Relaxed structures from a DFT study of these cases:
- interstitial N in Re2Al (I4/mmm)
- off-center N on Al's site in Re2Al (I4/mmm)
- off-center N on Re's site in Re2Al (I4/mmm)

They can include metastable forms and reference structures, such as a clean host or a free molecule. Learned potentials proposed many of the starting structures, and made any amorphous part.

A periodic cell (Al72NRe144), relaxed in r2SCAN:
217
Lattice="-8.9542 8.9542 -9.5645 -8.9542 -8.9542 -9.5645 -8.9542 8.9542 9.5645" pbc="T T T"
Al -13.436 -1.485 -14.354
Al -13.438 1.492 -14.355
Al -19.391 1.492 -14.349
Al -16.425 1.492 -14.349
Al -19.398 4.473 -14.347
Al -16.419 4.473 -14.347
Re -14.924 -2.982 -12.731
Re -11.944 -2.973 -12.743
Re -17.908 0.002 -12.722
Re -14.927 0.004 -12.732
Re -11.943 0.005 -12.738
Re -17.908 2.983 -12.722
Re -14.927 2.981 -12.732
Re -11.943 2.98 -12.738
Re -20.892 5.966 -12.731
Re -17.908 5.969 -12.724
Re -14.924 5.966 -12.731
Re -11.944 5.958 -12.743
Re -13.432 -4.465 -11.189
Re -16.414 -1.491 -11.183
Re -13.432 -1.487 -11.188
Re -16.415 1.492 -11.18
Re -13.432 1.492 -11.185
Re -19.403 4.476 -11.183
Re -16.414 4.476 -11.183
Re -13.432 4.472 -11.188
N -8.954 -7.462 -9.565
Al -11.966 -5.914 -9.565
Al -8.954 -5.645 -9.565
Al -14.922 -2.977 -9.565
Al -11.945 -2.964 -9.565
Al -8.954 -2.929 -9.565
Al -14.921 0.001 -9.565
Al -11.937 0.005 -9.565
Al -8.954 0.006 -9.565
Al -17.908 2.985 -9.565
Al -14.921 2.983 -9.565
Al -11.937 2.98 -9.565
Al -8.954 2.978 -9.565
Al -11.945 5.949 -9.565
Al -8.954 5.914 -9.565
Al -20.895 5.962 -9.565
Al -17.908 5.966 -9.565
Al -14.922 5.962 -9.565
Al -8.954 8.629 -9.565
Al -23.851 8.898 -9.565
Al -20.897 8.948 -9.565
Al -17.908 8.95 -9.565
Al -14.92 8.948 -9.565
Al -11.966 8.898 -9.565
Re -22.395 10.447 -7.957
Re -19.404 10.447 -7.953
Re -16.413 10.447 -7.953
Re -13.422 10.447 -7.957
Re -13.432 -4.465 -7.94
Re -10.454 -4.445 -7.932
Re -7.454 -4.445 -7.932
Re -16.414 -1.491 -7.946
Re -13.432 -1.487 -7.941
Re -10.448 -1.482 -7.935
Re -7.461 -1.482 -7.935
Re -16.415 1.492 -7.949
Re -13.432 1.492 -7.944
Re -10.447 1.492 -7.939
Re -7.462 1.492 -7.939
Re -19.403 4.476 -7.946
Re -16.414 4.476 -7.946
Re -13.432 4.472 -7.941
Re -10.448 4.467 -7.935
Re -7.461 4.467 -7.935
Re -22.384 7.45 -7.94
Re -13.432 7.45 -7.94
Re -10.454 7.429 -7.932
Re -7.454 7.429 -7.932
Re -19.403 7.458 -7.947
Re -16.414 7.458 -7.947
Re -8.954 -5.967 -6.401
Re -14.924 -2.982 -6.398
Re -11.944 -2.973 -6.386
Re -8.954 -2.971 -6.379
Re -17.908 0.002 -6.407
Re -14.927 0.004 -6.397
Re -11.943 0.005 -6.392
Re -8.954 0.006 -6.388
Re -17.908 2.983 -6.407
Re -14.927 2.981 -6.397
Re -11.943 2.98 -6.392
Re -8.954 2.979 -6.388
Re -20.892 5.966 -6.398
Re -17.908 5.969 -6.405
Re -14.924 5.966 -6.398
Re -11.944 5.958 -6.386
Re -8.954 5.956 -6.379
Re -23.887 8.963 -6.412
Re -20.897 8.957 -6.41
Re -17.908 8.956 -6.412
Re -14.92 8.957 -6.41
Re -11.93 8.963 -6.412
Re -8.954 8.952 -6.401
Al -4.482 -4.485 -4.789
Al -13.436 -1.485 -4.776
Al -10.448 -1.486 -4.772
Al -7.461 -1.486 -4.772
Al -4.473 -1.485 -4.776
Al -19.392 1.492 -4.78
Al -16.425 1.492 -4.78
Al -13.438 1.492 -4.774
Al -10.449 1.492 -4.772
Al -7.46 1.492 -4.772
Al -4.471 1.492 -4.774
Al -19.398 4.473 -4.782
Al -16.419 4.473 -4.782
Al -13.436 4.469 -4.776
Al -10.448 4.47 -4.772
Al -7.461 4.47 -4.772
Al -4.473 4.469 -4.776
Al -19.402 7.469 -4.792
Al -16.415 7.469 -4.792
Al -13.427 7.47 -4.789
Al -10.444 7.466 -4.783
Al -7.465 7.466 -4.783
Al -19.403 10.447 -4.792
Al -16.414 10.447 -4.792
Al -13.425 10.447 -4.79
Re -14.933 0.009 -3.152
Re -11.943 0.003 -3.155
Re -8.954 0.002 -3.153
Re -5.966 0.003 -3.155
Re -2.976 0.009 -3.152
Re -17.908 2.987 -3.163
Re -14.933 2.976 -3.152
Re -11.943 2.982 -3.155
Re -8.954 2.983 -3.153
Re -5.966 2.982 -3.155
Re -2.976 2.976 -3.152
Re -17.908 5.983 -3.186
Re -14.918 5.981 -3.179
Re -11.938 5.973 -3.167
Re -8.954 5.97 -3.159
Re -17.908 8.96 -3.177
Re -14.92 8.959 -3.173
Re -11.936 8.958 -3.167
Re -17.908 11.933 -3.177
Re -14.92 11.934 -3.173
Re -11.936 11.935 -3.167
Re -17.908 14.91 -3.186
Re -14.918 14.912 -3.179
Re -13.43 -1.504 -1.624
Re -10.449 -1.496 -1.618
Re -7.46 -1.496 -1.618
Re -4.478 -1.504 -1.624
Re -16.408 1.492 -1.577
Re -13.44 1.492 -1.608
Re -10.45 1.492 -1.611
Re -7.459 1.492 -1.611
Re -4.468 1.492 -1.608
Re -1.5 1.492 -1.577
Re -19.408 4.51 -1.633
Re -16.409 4.51 -1.633
Re -13.43 4.489 -1.624
Re -10.449 4.481 -1.618
Re -7.46 4.481 -1.618
Re -19.402 7.472 -1.629
Re -16.415 7.472 -1.629
Re -13.431 7.467 -1.624
Re -10.448 7.463 -1.618
Re -19.401 10.447 -1.625
Re -16.416 10.447 -1.625
Re -13.431 10.447 -1.621
Re -10.448 10.447 -1.616
Re -19.402 13.421 -1.629
Re -16.415 13.421 -1.629
Re -13.431 13.426 -1.624
Al -14.897 3.04 0
Al -11.942 2.991 0
Al -8.954 2.989 0
Al -5.966 2.991 0
Al -14.918 5.99 0
Al -11.941 5.977 0
Al -8.954 5.973 0
Al -14.925 8.959 0
Al -11.942 8.956 0
Al -8.954 8.954 0
Al -14.925 11.934 0
Al -11.942 11.938 0
Al -14.918 14.903 0
Re -16.408 1.492 1.577
Re -1.5 1.492 1.577
Re -13.43 4.489 1.624
Re -10.449 4.481 1.618
Re -7.46 4.481 1.618
Re -13.431 7.467 1.624
Re -10.448 7.463 1.618
Re -13.431 10.447 1.621
Re -10.448 10.447 1.616
Re -13.431 13.426 1.624
Re -14.933 2.976 3.152
Re -11.943 2.982 3.155
Re -8.954 2.983 3.153
Re -5.966 2.982 3.155
Re -2.976 2.976 3.152
Re -14.918 5.981 3.179
Re -11.938 5.973 3.167
Re -8.954 5.97 3.159
Re -14.92 8.959 3.173
Re -11.936 8.958 3.167
Re -14.92 11.934 3.173
Re -11.936 11.935 3.167
Re -14.918 14.912 3.179
Al -10.448 4.47 4.772
Al -7.461 4.47 4.772
Al -4.473 4.469 4.776
Al -10.444 7.466 4.783
Al -7.465 7.466 4.783
Re -8.954 8.952 6.401
Re -10.454 7.429 7.932
Re -7.454 7.429 7.932

A periodic cell (Al71NRe144), relaxed in r2SCAN:
216
Lattice="-8.9542 8.9542 -9.5645 -8.9542 -8.9542 -9.5645 -8.9542 8.9542 9.5645" pbc="T T T"
Al -19.392 1.488 -14.364
Al -16.425 1.488 -14.364
Al -19.396 4.464 -14.357
Al -16.421 4.464 -14.357
Al -13.436 4.469 -14.353
Re -11.92 -5.984 -12.693
Re -11.946 -2.975 -12.743
Re -14.93 0.001 -12.74
Re -11.947 0.004 -12.743
Re -17.908 2.977 -12.731
Re -14.93 2.978 -12.738
Re -11.945 2.979 -12.734
Re -20.89 5.963 -12.732
Re -17.908 5.964 -12.729
Re -14.927 5.963 -12.732
Re -11.934 5.968 -12.709
Re -13.435 -4.462 -11.187
Re -13.435 -1.487 -11.191
Re -16.416 1.489 -11.185
Re -13.436 1.489 -11.189
Re -19.4 4.47 -11.186
Re -16.417 4.47 -11.186
Re -13.437 4.468 -11.188
N -8.954 -7.548 -9.565
Al -11.962 -5.922 -9.565
Al -8.954 -5.683 -9.565
Al -14.924 -2.975 -9.565
Al -11.947 -2.96 -9.565
Al -8.954 -2.929 -9.565
Al -14.925 -0.002 -9.565
Al -11.941 0.002 -9.565
Al -8.954 0.002 -9.565
Al -17.908 2.98 -9.565
Al -14.926 2.978 -9.565
Al -11.943 2.974 -9.565
Al -8.954 2.972 -9.565
Al -20.887 5.956 -9.565
Al -17.908 5.962 -9.565
Al -14.93 5.956 -9.565
Al -11.94 5.954 -9.565
Al -8.954 5.968 -9.565
Al -23.855 8.891 -9.565
Al -11.962 8.891 -9.565
Al -20.888 8.951 -9.565
Al -17.908 8.951 -9.565
Al -14.929 8.951 -9.565
Re -10.433 7.453 -7.963
Re -7.475 7.453 -7.963
Re -22.393 10.449 -7.961
Re -13.423 10.449 -7.961
Re -13.435 -4.462 -7.942
Re -10.452 -4.441 -7.939
Re -7.457 -4.441 -7.939
Re -13.435 -1.487 -7.938
Re -10.45 -1.481 -7.932
Re -7.458 -1.481 -7.932
Re -16.416 1.489 -7.944
Re -13.436 1.489 -7.94
Re -10.449 1.488 -7.938
Re -7.459 1.488 -7.938
Re -19.4 4.47 -7.943
Re -16.417 4.47 -7.943
Re -13.437 4.468 -7.941
Re -10.446 4.462 -7.945
Re -7.462 4.462 -7.945
Re -22.375 7.45 -7.946
Re -13.442 7.45 -7.946
Re -19.4 7.456 -7.944
Re -16.417 7.456 -7.944
Re -19.401 10.45 -7.95
Re -16.416 10.45 -7.95
Re -11.92 -5.984 -6.436
Re -8.954 -5.983 -6.425
Re -11.946 -2.975 -6.386
Re -8.954 -2.973 -6.383
Re -14.93 0.001 -6.389
Re -11.947 0.004 -6.386
Re -8.954 0.006 -6.387
Re -17.908 2.977 -6.398
Re -14.93 2.978 -6.391
Re -11.945 2.979 -6.395
Re -8.954 2.98 -6.396
Re -20.89 5.963 -6.397
Re -17.908 5.964 -6.4
Re -14.927 5.963 -6.397
Re -11.934 5.968 -6.42
Re -8.954 5.963 -6.415
Re -8.954 8.943 -6.437
Re -23.897 8.962 -6.442
Re -20.898 8.957 -6.413
Re -17.908 8.956 -6.409
Re -14.919 8.957 -6.413
Re -11.919 8.962 -6.442
Al -13.444 -1.485 -4.763
Al -10.449 -1.487 -4.773
Al -7.459 -1.487 -4.773
Al -4.465 -1.485 -4.763
Al -19.392 1.488 -4.765
Al -16.425 1.488 -4.765
Al -13.447 1.492 -4.763
Al -10.45 1.494 -4.773
Al -7.458 1.494 -4.773
Al -4.461 1.492 -4.763
Al -19.396 4.464 -4.772
Al -16.421 4.464 -4.772
Al -13.436 4.469 -4.777
Al -10.448 4.478 -4.787
Al -7.46 4.478 -4.787
Al -4.472 4.469 -4.777
Al -22.398 7.469 -4.802
Al -19.403 7.467 -4.792
Al -16.413 7.467 -4.792
Al -13.419 7.469 -4.802
Al -10.443 7.465 -4.798
Al -7.466 7.465 -4.798
Al -22.401 10.446 -4.802
Al -19.404 10.448 -4.792
Al -16.412 10.448 -4.792
Al -13.416 10.446 -4.802
Al -19.402 13.433 -4.778
Al -16.415 13.433 -4.778
Al -13.426 13.423 -4.788
Re -11.944 0.003 -3.151
Re -8.954 0.002 -3.156
Re -5.965 0.003 -3.151
Re -11.944 2.985 -3.156
Re -8.954 2.988 -3.16
Re -5.965 2.985 -3.156
Re -17.908 5.981 -3.181
Re -14.917 5.98 -3.178
Re -11.937 5.973 -3.175
Re -8.954 5.971 -3.169
Re -5.972 5.973 -3.175
Re -17.908 8.96 -3.178
Re -14.916 8.958 -3.178
Re -11.933 8.956 -3.176
Re -8.954 8.952 -3.164
Re -17.908 11.934 -3.168
Re -14.918 11.933 -3.17
Re -11.933 11.932 -3.173
Re -14.943 0.008 -3.122
Re -2.965 0.008 -3.122
Re -17.908 2.971 -3.139
Re -14.943 2.97 -3.128
Re -17.908 14.918 -3.149
Re -14.929 14.922 -3.144
Re -13.421 -1.504 -1.618
Re -10.446 -1.498 -1.62
Re -7.462 -1.498 -1.62
Re -4.488 -1.504 -1.618
Re -13.439 1.494 -1.604
Re -10.447 1.495 -1.615
Re -7.461 1.495 -1.615
Re -4.469 1.494 -1.604
Re -19.406 4.513 -1.626
Re -16.411 4.513 -1.626
Re -13.428 4.492 -1.623
Re -10.447 4.483 -1.621
Re -7.461 4.483 -1.621
Re -19.404 7.473 -1.632
Re -16.413 7.473 -1.632
Re -13.428 7.467 -1.627
Re -10.448 7.462 -1.622
Re -7.461 7.462 -1.622
Re -19.404 10.443 -1.627
Re -16.413 10.443 -1.627
Re -13.427 10.443 -1.624
Re -10.446 10.443 -1.62
Re -19.4 13.416 -1.62
Re -16.416 13.416 -1.62
Re -13.425 13.422 -1.624
Re -19.387 16.407 -1.601
Re -16.43 16.407 -1.601
Re -16.452 1.455 -1.531
Re -1.456 1.455 -1.531
Al -14.901 3.032 0
Al -11.937 2.995 0
Al -8.954 2.992 0
Al -5.971 2.995 0
Al -14.915 5.994 0
Al -11.938 5.979 0
Al -8.954 5.974 0
Al -14.922 8.956 0
Al -11.938 8.953 0
Al -8.954 8.95 0
Al -14.92 11.929 0
Al -11.937 11.932 0
Al -14.922 14.908 0
Re -16.452 1.455 1.531
Re -1.456 1.455 1.531
Re -13.428 4.492 1.623
Re -10.447 4.483 1.621
Re -7.461 4.483 1.621
Re -13.428 7.467 1.627
Re -10.448 7.462 1.622
Re -7.461 7.462 1.622
Re -13.427 10.443 1.624
Re -10.446 10.443 1.62
Re -13.425 13.422 1.624
Re -14.943 2.97 3.128
Re -14.929 14.922 3.144
Re -11.944 2.985 3.156
Re -8.954 2.988 3.16
Re -5.965 2.985 3.156
Re -14.917 5.98 3.178
Re -11.937 5.973 3.175
Re -8.954 5.971 3.169
Re -5.972 5.973 3.175
Re -14.916 8.958 3.178
Re -11.933 8.956 3.176
Re -8.954 8.952 3.164
Re -14.918 11.933 3.17
Re -11.933 11.932 3.173
Al -10.443 7.465 4.798
Al -7.466 7.465 4.798
Re -8.954 8.943 6.437

A periodic cell (Al71NRe144), relaxed in r2SCAN:
216
Lattice="-8.9542 8.9542 -9.5645 -8.9542 -8.9542 -9.5645 -8.9542 8.9542 9.5645" pbc="T T T"
Al -13.447 -1.487 -14.352
Al -13.447 1.487 -14.352
Al -19.395 4.461 -14.352
Al -16.422 4.461 -14.352
Al -13.445 4.463 -14.359
Al -16.405 1.503 -14.312
Re -11.948 -2.976 -12.739
Re -14.922 0 -12.71
Re -11.946 0 -12.732
Re -17.908 2.987 -12.71
Re -14.927 2.981 -12.719
Re -11.948 2.976 -12.739
Re -20.884 5.961 -12.739
Re -17.908 5.963 -12.732
Re -14.933 5.961 -12.739
Re -11.943 5.966 -12.73
Re -13.428 -1.493 -11.174
Re -16.413 1.496 -11.165
Re -13.428 1.493 -11.174
Re -19.401 4.481 -11.174
Re -16.416 4.481 -11.174
Re -13.435 4.474 -11.19
Al -11.936 -2.987 -9.565
Al -14.919 0 -9.554
Al -11.934 0 -9.561
Al -17.908 2.989 -9.554
Al -14.918 2.991 -9.556
Al -11.936 2.987 -9.565
Al -20.895 5.972 -9.565
Al -17.908 5.975 -9.561
Al -14.922 5.972 -9.565
Al -11.943 5.965 -9.589
N -8.954 8.954 -8.258
Re -10.44 -4.499 -7.965
Re -7.468 -4.499 -7.965
Re -10.44 4.499 -7.965
Re -7.468 4.499 -7.965
Re -22.408 7.468 -7.965
Re -13.409 7.468 -7.965
Re -10.421 7.488 -8.038
Re -22.408 10.44 -7.965
Re -13.409 10.44 -7.965
Re -13.427 -1.495 -7.941
Re -10.443 -1.498 -7.948
Re -7.466 -1.498 -7.948
Re -16.414 1.495 -7.94
Re -13.427 1.495 -7.941
Re -10.443 1.498 -7.948
Re -7.466 1.498 -7.948
Re -19.403 4.481 -7.941
Re -16.413 4.481 -7.941
Re -13.421 4.487 -7.947
Re -19.406 7.466 -7.948
Re -16.411 7.466 -7.948
Re -19.406 10.443 -7.948
Re -16.411 10.443 -7.948
Re -8.954 -5.997 -6.417
Re -11.929 -2.998 -6.409
Re -8.954 -3.006 -6.411
Re -14.921 0 -6.397
Re -11.933 0 -6.405
Re -8.954 0 -6.408
Re -17.908 2.988 -6.397
Re -14.918 2.99 -6.4
Re -11.929 2.998 -6.409
Re -8.954 3.006 -6.411
Re -20.907 5.98 -6.409
Re -17.908 5.975 -6.405
Re -14.91 5.98 -6.409
Re -11.912 5.997 -6.41
Re -8.954 5.997 -6.417
Re -23.906 8.954 -6.417
Re -20.915 8.954 -6.411
Re -17.908 8.954 -6.408
Re -14.902 8.954 -6.411
Re -11.911 8.954 -6.417
Re -8.954 8.954 -6.269
Al -13.424 -1.497 -4.788
Al -10.439 -1.501 -4.793
Al -7.469 -1.501 -4.793
Al -4.485 -1.497 -4.788
Al -16.416 1.493 -4.78
Al -13.424 1.497 -4.788
Al -10.439 1.501 -4.793
Al -7.469 1.501 -4.793
Al -4.485 1.497 -4.788
Al -19.405 4.485 -4.788
Al -16.411 4.485 -4.788
Al -13.418 4.491 -4.795
Al -10.441 4.493 -4.787
Al -7.468 4.493 -4.787
Al -4.491 4.491 -4.795
Al -19.409 7.469 -4.793
Al -16.408 7.469 -4.793
Al -13.416 7.468 -4.787
Al -19.409 10.439 -4.793
Al -16.408 10.439 -4.793
Al -13.416 10.441 -4.787
Al -19.405 13.424 -4.788
Al -16.411 13.424 -4.788
Al -13.418 13.418 -4.795
Al -10.458 7.451 -4.748
Al -7.451 7.451 -4.748
Al -10.458 10.458 -4.748
Re -14.917 0 -3.164
Re -11.927 0 -3.177
Re -8.954 0 -3.173
Re -5.981 0 -3.177
Re -2.992 0 -3.164
Re -17.908 2.992 -3.164
Re -14.92 2.989 -3.166
Re -11.93 2.993 -3.175
Re -8.954 2.991 -3.167
Re -5.979 2.993 -3.175
Re -2.989 2.989 -3.166
Re -17.908 5.981 -3.177
Re -14.915 5.979 -3.175
Re -11.936 5.973 -3.155
Re -5.973 5.973 -3.155
Re -17.908 8.954 -3.173
Re -14.917 8.954 -3.167
Re -17.908 11.927 -3.177
Re -14.915 11.93 -3.175
Re -11.936 11.936 -3.155
Re -17.908 14.917 -3.164
Re -14.92 14.92 -3.166
Re -8.954 5.967 -3.146
Re -11.941 8.954 -3.146
Re -8.954 8.954 -3.123
Re -13.417 -1.497 -1.64
Re -10.445 -1.493 -1.625
Re -7.464 -1.493 -1.625
Re -4.491 -1.497 -1.64
Re -16.416 1.493 -1.636
Re -13.417 1.497 -1.64
Re -10.445 1.493 -1.625
Re -7.464 1.493 -1.625
Re -4.491 1.497 -1.64
Re -19.406 4.491 -1.64
Re -16.411 4.491 -1.64
Re -13.428 4.48 -1.626
Re -10.447 4.474 -1.609
Re -7.461 4.474 -1.609
Re -4.48 4.48 -1.626
Re -19.402 7.464 -1.625
Re -16.415 7.464 -1.625
Re -13.435 7.461 -1.609
Re -10.45 7.458 -1.601
Re -7.458 7.458 -1.601
Re -19.402 10.445 -1.625
Re -16.415 10.445 -1.625
Re -13.435 10.447 -1.609
Re -10.45 10.45 -1.601
Re -19.406 13.417 -1.64
Re -16.411 13.417 -1.64
Re -13.428 13.428 -1.626
Al -14.902 0 -0.07
Al -3.006 0 -0.07
Al -17.908 3.006 -0.07
Al -17.908 14.902 -0.07
Al -11.939 0 -0.008
Al -8.954 0 -0.004
Al -5.969 0 -0.008
Al -14.919 2.989 -0.024
Al -11.941 2.982 -0.001
Al -8.954 2.98 0.003
Al -5.967 2.982 -0.001
Al -2.989 2.989 -0.024
Al -17.908 5.969 -0.008
Al -14.926 5.967 -0.001
Al -11.945 5.964 0.009
Al -8.954 5.965 0.01
Al -5.964 5.964 0.009
Al -17.908 8.954 -0.004
Al -14.929 8.954 0.003
Al -11.944 8.954 0.01
Al -8.954 8.954 0.013
Al -17.908 11.939 -0.008
Al -14.926 11.941 -0.001
Al -11.945 11.945 0.009
Al -14.919 14.919 -0.024
Re -16.442 1.466 1.526
Re -1.466 1.466 1.526
Re -16.442 16.442 1.526
Re -13.441 4.467 1.617
Re -10.449 4.473 1.623
Re -7.459 4.473 1.623
Re -4.467 4.467 1.617
Re -13.435 7.459 1.623
Re -10.449 7.46 1.625
Re -7.46 7.46 1.625
Re -13.435 10.449 1.623
Re -10.449 10.449 1.625
Re -13.441 13.441 1.617
Re -14.951 2.958 3.155
Re -11.952 2.974 3.156
Re -8.954 2.979 3.159
Re -5.956 2.974 3.156
Re -2.958 2.958 3.155
Re -14.934 5.956 3.156
Re -11.944 5.964 3.164
Re -8.954 5.967 3.167
Re -5.964 5.964 3.164
Re -14.929 8.954 3.159
Re -11.942 8.954 3.167
Re -8.954 8.954 3.167
Re -11.944 11.944 3.164
Re -14.934 11.952 3.156
Re -14.951 14.951 3.155
Al -10.447 7.461 4.784
Al -7.461 7.461 4.784
Al -10.447 10.447 4.784
Re -8.954 8.954 6.441
Re -10.447 7.461 7.929
Re -7.461 7.461 7.929
Re -10.447 10.447 7.929

A periodic cell (Al72NRe143), relaxed in r2SCAN:
216
Lattice="-8.9542 8.9542 -9.5645 -8.9542 -8.9542 -9.5645 -8.9542 8.9542 9.5645" pbc="T T T"
Re -16.428 1.492 -17.528
Al -13.437 -1.494 -14.349
Al -16.411 1.492 -14.342
Al -13.434 1.492 -14.349
Re -11.95 -2.98 -12.726
Re -14.921 -0.002 -12.729
Re -11.94 0 -12.732
Re -17.906 2.988 -12.727
Re -14.921 2.986 -12.729
Re -11.94 2.985 -12.732
Re -20.895 5.972 -12.729
Re -17.907 5.972 -12.729
Re -14.914 5.979 -12.723
Re -11.95 5.965 -12.726
Re -13.432 -1.489 -11.176
Re -16.414 1.492 -11.189
Re -13.431 1.492 -11.184
Re -19.401 4.479 -11.189
Re -16.413 4.48 -11.184
Re -13.432 4.473 -11.176
Re -13.432 7.462 -11.149
Al -9.018 -6.033 -9.607
Al -14.924 0.004 -9.564
Al -11.939 0.005 -9.561
Al -8.954 0.005 -9.561
Al -17.908 2.985 -9.572
Al -14.924 2.981 -9.564
Al -11.939 2.98 -9.561
Al -8.954 2.98 -9.561
Al -20.89 5.969 -9.564
Al -17.912 5.969 -9.564
Al -14.929 5.964 -9.556
Al -20.888 8.954 -9.561
Al -17.913 8.954 -9.561
Al -11.949 -2.966 -9.548
Al -8.944 -2.966 -9.548
Al -11.949 5.951 -9.548
Al -8.944 5.951 -9.548
Al -23.859 8.944 -9.548
Al -14.942 8.944 -9.548
Re -10.447 -4.489 -7.963
Re -7.471 -4.486 -7.953
Re -16.418 1.492 -7.955
Re -19.401 4.475 -7.955
Re -13.422 7.471 -7.953
Re -10.447 7.474 -7.963
Re -7.471 7.471 -7.953
Re -13.419 10.447 -7.963
Re -13.434 -1.488 -7.938
Re -10.447 -1.488 -7.938
Re -7.46 -1.488 -7.938
Re -13.433 1.492 -7.939
Re -10.447 1.492 -7.939
Re -7.46 1.492 -7.939
Re -16.419 4.474 -7.949
Re -13.434 4.473 -7.938
Re -10.447 4.472 -7.938
Re -7.46 4.473 -7.938
Re -22.381 7.46 -7.938
Re -19.401 7.46 -7.939
Re -16.42 7.46 -7.938
Re -22.381 10.447 -7.938
Re -19.401 10.447 -7.939
Re -16.421 10.447 -7.938
Re -10.447 10.447 -7.844
Re -8.941 -5.957 -6.384
Re -11.937 -2.991 -6.408
Re -8.956 -2.991 -6.408
Re -14.933 0 -6.396
Re -11.942 0.001 -6.397
Re -8.951 0.001 -6.397
Re -17.907 2.986 -6.401
Re -14.933 2.985 -6.396
Re -11.942 2.984 -6.397
Re -8.951 2.984 -6.397
Re -20.893 5.96 -6.396
Re -17.909 5.96 -6.396
Re -14.927 5.967 -6.406
Re -11.937 5.976 -6.408
Re -8.956 5.976 -6.408
Re -11.952 8.941 -6.384
Re -8.941 8.941 -6.384
Re -23.884 8.956 -6.408
Re -20.892 8.951 -6.397
Re -17.91 8.951 -6.397
Re -14.917 8.956 -6.408
Al -10.447 -4.472 -4.778
Al -7.453 -4.468 -4.777
Al -4.483 -4.476 -4.784
Al -13.433 -1.498 -4.784
Al -10.447 -1.495 -4.785
Al -7.461 -1.498 -4.784
Al -4.455 -1.47 -4.758
Al -16.405 1.492 -4.786
Al -13.438 1.492 -4.778
Al -10.447 1.492 -4.78
Al -7.455 1.492 -4.778
Al -4.488 1.492 -4.786
Al -19.401 4.488 -4.786
Al -16.438 4.455 -4.758
Al -13.433 4.483 -4.784
Al -10.447 4.48 -4.785
Al -7.461 4.483 -4.784
Al -4.455 4.455 -4.758
Al -19.401 7.455 -4.778
Al -16.41 7.461 -4.784
Al -13.44 7.453 -4.777
Al -10.447 7.457 -4.778
Al -7.453 7.453 -4.777
Al -19.401 10.447 -4.78
Al -16.413 10.447 -4.785
Al -13.436 10.447 -4.778
Al -10.447 10.447 -4.78
Re -14.919 -0.011 -3.161
Re -11.939 -0.001 -3.167
Re -8.954 -0.001 -3.167
Re -5.974 -0.011 -3.161
Re -14.919 2.996 -3.161
Re -11.939 2.986 -3.167
Re -8.954 2.986 -3.167
Re -5.974 2.996 -3.161
Re -17.897 5.974 -3.161
Re -14.933 5.96 -3.158
Re -11.94 5.967 -3.165
Re -8.953 5.967 -3.165
Re -5.96 5.96 -3.158
Re -17.907 8.954 -3.167
Re -14.926 8.953 -3.165
Re -11.942 8.951 -3.163
Re -8.951 8.951 -3.163
Re -17.907 11.939 -3.167
Re -14.926 11.94 -3.165
Re -11.942 11.942 -3.163
Re -17.897 14.919 -3.161
Re -14.933 14.933 -3.158
Re -2.964 0.02 -3.059
Re -17.929 2.964 -3.059
Re -2.964 2.964 -3.059
Re -13.428 -1.493 -1.611
Re -10.447 -1.492 -1.619
Re -7.466 -1.493 -1.611
Re -16.354 1.492 -1.616
Re -13.423 1.492 -1.617
Re -10.447 1.492 -1.621
Re -7.47 1.492 -1.617
Re -4.539 1.492 -1.616
Re -19.401 4.539 -1.616
Re -16.416 4.477 -1.584
Re -13.428 4.478 -1.611
Re -10.447 4.476 -1.619
Re -7.466 4.478 -1.611
Re -4.477 4.477 -1.584
Re -19.401 7.47 -1.617
Re -16.415 7.466 -1.611
Re -13.434 7.459 -1.62
Re -10.447 7.46 -1.624
Re -7.459 7.459 -1.62
Re -19.401 10.447 -1.621
Re -16.417 10.447 -1.619
Re -13.433 10.447 -1.624
Re -10.447 10.447 -1.626
Re -19.401 13.423 -1.617
Re -16.415 13.428 -1.611
Re -13.434 13.434 -1.62
Re -19.401 16.354 -1.616
Re -16.416 16.416 -1.584
Al -2.921 0.064 -0.043
Al -0.064 0.064 -0.043
Al -2.921 2.921 -0.043
Al -14.905 2.995 0.017
Al -11.934 2.985 0.004
Al -8.959 2.985 0.004
Al -5.988 2.995 0.017
Al -14.918 5.975 0.008
Al -11.935 5.97 0
Al -8.958 5.97 0
Al -5.975 5.975 0.008
Al -14.923 8.958 0
Al -11.939 8.954 -0.008
Al -8.954 8.954 -0.008
Al -14.923 11.935 0
Al -11.939 11.939 -0.008
Al -14.918 14.918 0.008
Re -13.427 4.479 1.626
Re -10.447 4.479 1.626
Re -7.466 4.479 1.626
Re -4.468 4.468 1.612
Re -13.428 7.465 1.615
Re -10.447 7.464 1.61
Re -7.465 7.465 1.615
Re -13.429 10.447 1.61
Re -10.447 10.447 1.6
Re -13.428 13.428 1.615
Re -14.93 2.982 3.157
Re -11.938 2.988 3.168
Re -8.955 2.988 3.168
Re -5.963 2.982 3.157
Re -2.998 2.998 3.181
Re -14.921 5.972 3.159
Re -11.939 5.979 3.169
Re -8.954 5.979 3.169
Re -5.972 5.972 3.159
Re -14.914 8.954 3.169
Re -11.94 8.953 3.164
Re -8.953 8.953 3.164
Re -14.914 11.939 3.169
Re -11.94 11.94 3.164
Re -14.921 14.921 3.159
Al -10.447 10.447 4.622
Al -10.447 4.483 4.787
Al -7.456 4.478 4.78
Al -4.486 4.486 4.787
Al -10.447 7.451 4.778
Al -7.484 7.484 4.807
Re -8.975 8.975 6.506
N -10.447 10.447 6.541
